Relaxed structures: I4/mcm Mo2B(101) on P42/mbc PdSe(110)

6 cells of Mo2B(101) on 1 of PdSe(110), with [10-1] along [001]; the film is strained by −0.8% and −3.7% in the plane and +1.7% along its normal. The learned potential PET-MAD placed the film on the substrate, for up to three pairs of terminations. DFT then relaxed up to 6 Å on each side of the interface, with the rest of the substrate held and the rest of the film rigid, and the same atoms of each slab alone.

The interface (42 B, 84 Mo, 72 Pd and 72 Se atoms), relaxed in r2SCAN+rVV10:
270
Lattice="7.0256 0 0 0 16.4736 0 0 0 50.4" pbc="T T F"
Se 1.828 2.92 6.591
Se 5.168 2.916 6.591
Se 1.643 5.359 6.605
Se 5.345 5.356 6.608
Pd 7.014 1.937 7.913
Pd 3.494 6.334 7.936
Pd 3.498 3.442 8.322
Pd 7.007 4.824 8.338
Se 1.892 7.662 9.445
Se 5.105 7.657 9.447
Se 1.603 0.618 9.464
Se 5.415 0.613 9.466
Pd 7 9.506 9.578
Pd 1.288 12.086 9.685
Pd 5.651 12.083 9.663
Se 1.746 4.124 9.846
Se 5.248 4.125 9.847
Pd 3.512 15.446 9.793
Pd 0 15.513 10.426
Pd 3.502 9.201 10.452
Se 1.788 14.007 11.124
Se 5.24 14.004 11.13
Pd 1.753 2.228 11.344
Pd 5.264 2.228 11.344
Pd 1.773 6.02 11.339
Pd 5.242 6.021 11.339
Se 1.787 10.621 11.418
Se 5.228 10.614 11.412
Pd -0.001 9.283 12.283
Pd 3.514 15.283 12.445
Se 1.756 4.118 12.925
Se 5.269 4.118 12.925
Se 1.932 0.553 13.09
Se 5.094 0.553 13.09
Se 1.581 7.683 13.09
Se 5.444 7.683 13.09
Pd 1.756 12.355 13.194
Pd 5.269 12.355 13.194
Pd 3.513 8.935 14.013
Pd 0 15.775 14.013
Pd 0 3.385 14.417
Pd 3.513 4.852 14.417
Pd 3.513 1.442 14.755
Pd 0 6.795 14.755
Se 1.932 10.601 14.901
Se 5.094 10.601 14.901
Se 1.581 14.109 14.901
Se 5.444 14.109 14.901
Se 1.581 2.365 16.008
Se 5.444 2.365 16.008
Se 1.932 5.872 16.008
Se 5.094 5.872 16.008
Pd 0 9.678 16.153
Pd 3.513 15.032 16.153
Pd 3.513 11.621 16.492
Pd 0 13.089 16.492
Pd 0 0.699 16.896
Pd 3.513 7.538 16.896
Pd 1.756 4.118 17.714
Pd 5.269 4.118 17.714
Se 1.581 8.79 17.819
Se 5.444 8.79 17.819
Se 1.932 15.92 17.819
Se 5.094 15.92 17.819
Se 1.756 12.355 17.983
Se 5.269 12.355 17.983
Pd 3.513 1.037 18.839
Pd 0 7.199 18.839
Se 1.756 2.529 19.573
Se 5.269 2.529 19.573
Se 1.756 5.708 19.573
Se 5.269 5.708 19.573
Pd 1.756 10.497 19.573
Pd 5.269 10.497 19.573
Pd 1.756 14.214 19.573
Pd 5.269 14.214 19.573
Pd 0 1.037 20.306
Pd 3.513 7.199 20.306
Se 1.756 12.355 21.162
Se 5.269 12.355 21.162
Se 1.932 8.79 21.326
Se 5.094 8.79 21.326
Se 1.581 15.92 21.326
Se 5.444 15.92 21.326
Pd 1.756 4.118 21.431
Pd 5.269 4.118 21.431
Pd 3.513 0.699 22.25
Pd 0 7.538 22.25
Pd 0 11.621 22.654
Pd 3.513 13.089 22.654
Pd 3.513 9.678 22.992
Pd 0 15.032 22.992
Se 1.932 2.365 23.138
Se 5.094 2.365 23.138
Se 1.581 5.872 23.138
Se 5.444 5.872 23.138
Se 1.581 10.601 24.244
Se 5.444 10.601 24.244
Se 1.932 14.109 24.244
Se 5.094 14.109 24.244
Pd 0 1.442 24.39
Pd 3.513 6.795 24.39
Pd 3.513 3.385 24.728
Pd 0 4.852 24.728
Pd 0 8.935 25.133
Pd 3.513 15.775 25.133
Pd 1.756 12.355 25.951
Pd 5.269 12.355 25.951
Se 1.581 0.553 26.055
Se 5.444 0.553 26.055
Se 1.932 7.683 26.055
Se 5.094 7.683 26.055
Se 1.756 4.118 26.22
Se 5.269 4.118 26.22
Pd 3.484 9.262 27.068
Pd 7.023 15.476 27.075
Pd 2.421 2.244 27.644
Pd 5.949 2.284 27.742
Pd 4.756 5.915 27.776
Pd 1.854 5.953 27.819
Se 1.73 10.754 27.881
Se 1.446 13.75 27.919
Se 5.355 13.955 27.941
Pd 3.285 15.274 27.883
Se 5.043 10.864 27.962
Pd 6.859 9.37 28.531
Se 4.109 0.885 28.855
Se 0.125 4.116 28.905
Se 3.46 4.164 28.891
Se 1.611 7.955 29.339
Se 4.694 7.514 29.847
Pd 0.625 1.986 30.061
Pd 4.689 15.232 30.349
Pd 5.013 2.664 30.424
Pd 3.432 9.563 30.377
Pd 1.514 11.348 30.512
Se 6.998 16.118 30.688
Pd 6.424 13.112 30.772
Pd 6.862 7.484 30.854
Se 3.054 13.417 30.886
Se 2.385 5.469 31.205
Pd 6.107 10.119 31.198
Se 6.116 4.615 31.423
Se 2.682 1.759 31.524
Mo 4.818 0.735 32.445
Mo 4.706 6.437 32.378
Mo 1.363 9.15 32.4
Mo 4.636 11.901 32.41
Mo 1.23 14.577 32.403
Mo 1.178 3.576 32.494
Mo 0.544 0.772 32.941
B 6.287 8.12 32.928
Mo 4.041 9.104 32.936
B 2.688 10.931 32.941
B 6.22 13.647 32.938
B 6.239 2.538 33.045
Mo 4.109 3.508 33.005
Mo 0.634 6.266 33.049
Mo 0.544 11.771 32.954
Mo 4.025 14.532 32.97
B 2.715 16.293 33.015
B 2.775 5.4 33.18
Mo 6.179 10.004 34.232
Mo 2.659 1.727 34.339
Mo 6.175 4.497 34.294
Mo 2.68 7.298 34.346
Mo 2.635 12.717 34.325
Mo 6.159 15.464 34.321
B 0.498 8.14 34.354
B 4 10.856 34.422
B 0.475 13.604 34.37
B 3.985 16.329 34.436
B 0.483 2.579 34.485
B 4.031 5.387 34.462
Mo 5.471 12.642 34.848
Mo 5.484 1.613 34.931
Mo 1.986 4.372 34.942
Mo 5.5 7.167 34.862
Mo 1.98 9.893 34.884
Mo 1.953 15.35 34.905
Mo 0.659 0.829 36.099
Mo 4.173 3.583 36.086
Mo 0.654 6.345 36.08
Mo 4.179 9.093 36.082
Mo 0.638 11.826 36.074
Mo 4.16 14.56 36.087
B 2.136 2.611 36.513
B 5.639 5.377 36.475
B 2.128 8.127 36.503
B 5.635 10.87 36.456
B 2.123 13.602 36.498
B 5.649 16.339 36.51
Mo 7.008 9.031 36.633
Mo 3.506 0.777 36.667
Mo 7.013 3.547 36.665
Mo 3.505 6.291 36.676
Mo 3.503 11.775 36.668
Mo 7.009 14.499 36.668
Mo 5.629 1.689 37.937
Mo 2.116 4.434 37.937
Mo 5.629 7.18 37.937
Mo 2.116 9.926 37.937
Mo 5.629 12.671 37.937
Mo 2.116 15.417 37.937
B 3.542 2.616 38.234
B 0.03 5.362 38.234
B 3.542 8.108 38.234
B 0.03 10.853 38.234
B 3.542 13.599 38.234
B 0.03 16.345 38.234
Mo 1.453 1.693 38.527
Mo 4.965 4.439 38.527
Mo 1.453 7.184 38.527
Mo 4.965 9.93 38.527
Mo 1.453 12.675 38.527
Mo 4.965 15.421 38.527
Mo 3.589 0.778 39.776
Mo 0.076 3.524 39.776
Mo 3.589 6.269 39.776
Mo 0.076 9.015 39.776
Mo 3.589 11.76 39.776
Mo 0.076 14.506 39.776
B 4.953 2.615 39.971
B 1.44 5.361 39.971
B 4.953 8.106 39.971
B 1.44 10.852 39.971
B 4.953 13.598 39.971
B 1.44 16.343 39.971
Mo 6.425 0.822 40.361
Mo 2.912 3.568 40.361
Mo 6.425 6.313 40.361
Mo 2.912 9.059 40.361
Mo 6.425 11.805 40.361
Mo 2.912 14.55 40.361
Mo 1.624 1.634 41.555
Mo 5.137 4.379 41.555
Mo 1.624 7.125 41.555
Mo 5.137 9.871 41.555
Mo 1.624 12.616 41.555
Mo 5.137 15.362 41.555
B 6.641 2.582 41.998
B 3.128 5.327 41.998
B 6.641 8.073 41.998
B 3.128 10.819 41.998
B 6.641 13.564 41.998
B 3.128 16.31 41.998
Mo 4.434 1.754 42.191
Mo 0.921 4.5 42.191
Mo 4.434 7.246 42.191
Mo 0.921 9.991 42.191
Mo 4.434 12.737 42.191
Mo 0.921 15.482 42.191
Mo 6.532 0.778 43.43
Mo 3.019 3.524 43.43
Mo 6.532 6.269 43.43
Mo 3.019 9.015 43.43
Mo 6.532 11.761 43.43
Mo 3.019 14.506 43.43
B 0.83 2.607 43.524
B 4.343 5.353 43.524
B 0.83 8.098 43.524
B 4.343 10.844 43.524
B 0.83 13.589 43.524
B 4.343 16.335 43.524
Mo 2.326 0.899 43.858
Mo 5.839 3.645 43.858
Mo 2.326 6.391 43.858
Mo 5.839 9.136 43.858
Mo 2.326 11.882 43.858
Mo 5.839 14.627 43.858

The slab of P42/mbc PdSe(110) alone (72 Pd and 72 Se atoms), relaxed in r2SCAN+rVV10:
144
Lattice="7.0256 0 0 0 16.4736 0 0 0 40.32" pbc="T T F"
Se 1.828 2.92 7.174
Se 5.168 2.916 7.173
Se 1.643 5.359 7.187
Se 5.345 5.356 7.19
Pd 7.014 1.937 8.495
Pd 3.494 6.334 8.519
Pd 3.498 3.442 8.905
Pd 7.007 4.824 8.921
Se 1.603 0.618 10.046
Se 5.415 0.613 10.049
Se 1.892 7.662 10.028
Se 5.105 7.657 10.029
Pd 7 9.506 10.16
Pd 5.651 12.083 10.245
Pd 1.288 12.086 10.268
Se 1.746 4.124 10.428
Se 5.248 4.125 10.43
Pd 3.512 15.446 10.375
Pd 3.502 9.201 11.035
Pd 0 15.513 11.009
Se 1.788 14.007 11.707
Se 5.24 14.004 11.712
Pd 1.753 2.228 11.927
Pd 5.264 2.228 11.927
Pd 1.773 6.02 11.921
Pd 5.242 6.021 11.922
Se 1.787 10.621 12
Se 5.228 10.614 11.995
Pd -0.001 9.283 12.866
Pd 3.514 15.283 13.028
Se 1.756 4.118 13.508
Se 5.269 4.118 13.508
Se 1.932 0.553 13.672
Se 5.094 0.553 13.672
Se 1.581 7.683 13.672
Se 5.444 7.683 13.672
Pd 1.756 12.355 13.777
Pd 5.269 12.355 13.777
Pd 3.513 8.935 14.595
Pd 0 15.775 14.595
Pd 0 3.385 14.999
Pd 3.513 4.852 14.999
Pd 3.513 1.442 15.338
Pd 0 6.795 15.338
Se 1.932 10.601 15.483
Se 5.094 10.601 15.483
Se 1.581 14.109 15.483
Se 5.444 14.109 15.483
Se 1.581 2.365 16.59
Se 5.444 2.365 16.59
Se 1.932 5.872 16.59
Se 5.094 5.872 16.59
Pd 0 9.678 16.735
Pd 3.513 15.032 16.735
Pd 3.513 11.621 17.074
Pd 0 13.089 17.074
Pd 0 0.699 17.478
Pd 3.513 7.538 17.478
Pd 1.756 4.118 18.297
Pd 5.269 4.118 18.297
Se 1.581 8.79 18.401
Se 5.444 8.79 18.401
Se 1.932 15.92 18.401
Se 5.094 15.92 18.401
Se 1.756 12.355 18.566
Se 5.269 12.355 18.566
Pd 3.513 1.037 19.421
Pd 0 7.199 19.421
Se 1.756 2.529 20.155
Se 5.269 2.529 20.155
Se 1.756 5.708 20.155
Se 5.269 5.708 20.155
Pd 1.756 10.497 20.155
Pd 5.269 10.497 20.155
Pd 1.756 14.214 20.155
Pd 5.269 14.214 20.155
Pd 0 1.037 20.889
Pd 3.513 7.199 20.889
Se 1.756 12.355 21.745
Se 5.269 12.355 21.745
Se 1.932 8.79 21.909
Se 5.094 8.79 21.909
Se 1.581 15.92 21.909
Se 5.444 15.92 21.909
Pd 1.756 4.118 22.014
Pd 5.269 4.118 22.014
Pd 3.513 0.699 22.832
Pd 0 7.538 22.832
Pd 0 11.621 23.236
Pd 3.513 13.089 23.236
Pd 3.513 9.678 23.575
Pd 0 15.032 23.575
Se 1.932 2.365 23.72
Se 5.094 2.365 23.72
Se 1.581 5.872 23.72
Se 5.444 5.872 23.72
Se 1.581 10.601 24.827
Se 5.444 10.601 24.827
Se 1.932 14.109 24.827
Se 5.094 14.109 24.827
Pd 0 1.442 24.972
Pd 3.513 6.795 24.972
Pd 3.513 3.385 25.311
Pd 0 4.852 25.311
Pd 0 8.935 25.715
Pd 3.513 15.775 25.715
Pd 1.756 12.355 26.533
Pd 5.269 12.355 26.533
Se 1.581 0.553 26.638
Se 5.444 0.553 26.638
Se 1.932 7.683 26.638
Se 5.094 7.683 26.638
Se 1.756 4.118 26.802
Se 5.269 4.118 26.802
Pd 3.514 9.379 27.401
Pd 0 15.417 27.477
Se 1.802 14.084 28.317
Se 5.225 14.083 28.313
Pd 1.817 2.222 28.398
Pd 5.215 2.222 28.398
Pd 1.734 6.003 28.39
Pd 5.297 6.003 28.39
Se 1.786 10.69 28.545
Se 5.24 10.691 28.553
Pd 0.002 9.215 29.335
Pd 3.515 15.503 29.325
Se 1.769 4.117 29.9
Se 5.27 4.117 29.9
Pd 1.354 12.589 30.031
Pd 5.675 12.597 30.033
Pd 3.515 9.301 30.063
Pd 0.005 15.134 30.176
Se 1.906 0.575 30.306
Se 5.128 0.572 30.306
Se 1.601 7.629 30.279
Se 5.43 7.628 30.28
Pd 0.007 3.403 31.404
Pd 3.52 4.809 31.423
Pd 3.519 1.889 31.786
Pd 0.005 6.293 31.815
Se 1.664 2.857 33.129
Se 5.376 2.855 33.129
Se 1.86 5.312 33.15
Se 5.179 5.309 33.152

The strained slab of I4/mcm Mo2B(101) alone (42 B and 84 Mo atoms), relaxed in r2SCAN+rVV10:
126
Lattice="7.0256 0 0 0 16.4736 0 0 0 25.6" pbc="T T F"
Mo 4.843 0.911 7.147
Mo 1.33 3.657 7.147
Mo 4.843 6.403 7.147
Mo 1.33 9.148 7.147
Mo 4.843 11.894 7.147
Mo 1.33 14.64 7.147
B 6.326 2.673 7.483
B 2.813 5.418 7.483
B 6.326 8.164 7.483
B 2.813 10.91 7.483
B 6.326 13.655 7.483
B 2.813 16.401 7.483
Mo 0.665 0.875 7.624
Mo 4.178 3.621 7.624
Mo 0.665 6.367 7.624
Mo 4.178 9.112 7.624
Mo 0.665 11.858 7.624
Mo 4.178 14.603 7.624
Mo 2.748 1.788 8.812
Mo 6.261 4.534 8.812
Mo 2.748 7.279 8.813
Mo 6.261 10.025 8.812
Mo 2.748 12.771 8.813
Mo 6.261 15.516 8.813
B 0.567 2.659 9.062
B 4.079 5.405 9.062
B 0.567 8.15 9.062
B 4.079 10.896 9.062
B 0.567 13.642 9.062
B 4.079 16.387 9.062
Mo 5.575 1.697 9.46
Mo 2.062 4.442 9.46
Mo 5.575 7.188 9.46
Mo 2.062 9.933 9.46
Mo 5.575 12.679 9.46
Mo 2.062 15.425 9.46
Mo 0.727 0.88 10.656
Mo 4.24 3.625 10.656
Mo 0.727 6.371 10.656
Mo 4.24 9.117 10.656
Mo 0.727 11.862 10.656
Mo 4.24 14.608 10.656
B 2.181 2.671 11.034
B 5.694 5.417 11.034
B 2.181 8.163 11.034
B 5.694 10.908 11.034
B 2.181 13.654 11.034
B 5.694 16.399 11.034
Mo 3.567 0.848 11.227
Mo 0.054 3.594 11.227
Mo 3.567 6.339 11.227
Mo 0.054 9.085 11.227
Mo 3.567 11.831 11.227
Mo 0.054 14.576 11.227
Mo 5.701 1.735 12.506
Mo 2.188 4.481 12.506
Mo 5.701 7.226 12.506
Mo 2.188 9.972 12.506
Mo 5.701 12.717 12.506
Mo 2.188 15.463 12.506
B 3.614 2.663 12.803
B 0.101 5.408 12.803
B 3.614 8.154 12.803
B 0.101 10.899 12.803
B 3.614 13.645 12.803
B 0.101 16.391 12.803
Mo 1.524 1.739 13.096
Mo 5.037 4.485 13.096
Mo 1.524 7.23 13.096
Mo 5.037 9.976 13.096
Mo 1.524 12.721 13.096
Mo 5.037 15.467 13.096
Mo 3.661 0.824 14.345
Mo 0.148 3.57 14.345
Mo 3.661 6.315 14.345
Mo 0.148 9.061 14.345
Mo 3.661 11.806 14.345
Mo 0.148 14.552 14.345
B 5.025 2.661 14.54
B 1.512 5.407 14.54
B 5.025 8.152 14.54
B 1.512 10.898 14.54
B 5.025 13.644 14.54
B 1.512 16.389 14.54
Mo 6.497 0.868 14.93
Mo 2.984 3.614 14.93
Mo 6.497 6.36 14.93
Mo 2.984 9.105 14.93
Mo 6.497 11.851 14.93
Mo 2.984 14.596 14.93
Mo 1.695 1.68 16.124
Mo 5.208 4.425 16.124
Mo 1.695 7.171 16.124
Mo 5.208 9.917 16.124
Mo 1.695 12.662 16.124
Mo 5.208 15.408 16.124
B 6.713 2.628 16.567
B 3.2 5.373 16.567
B 6.713 8.119 16.567
B 3.2 10.865 16.567
B 6.713 13.61 16.567
B 3.2 16.356 16.567
Mo 4.505 1.801 16.76
Mo 0.993 4.546 16.76
Mo 4.505 7.292 16.76
Mo 0.993 10.037 16.76
Mo 4.505 12.783 16.76
Mo 0.993 15.529 16.76
Mo 6.604 0.824 17.999
Mo 3.091 3.57 17.999
Mo 6.604 6.315 17.999
Mo 3.091 9.061 17.999
Mo 6.604 11.807 17.999
Mo 3.091 14.552 17.999
B 0.902 2.653 18.092
B 4.415 5.399 18.092
B 0.902 8.144 18.092
B 4.415 10.89 18.092
B 0.902 13.636 18.092
B 4.415 16.381 18.092
Mo 2.398 0.946 18.427
Mo 5.911 3.691 18.427
Mo 2.398 6.437 18.427
Mo 5.911 9.182 18.427
Mo 2.398 11.928 18.427
Mo 5.911 14.674 18.427
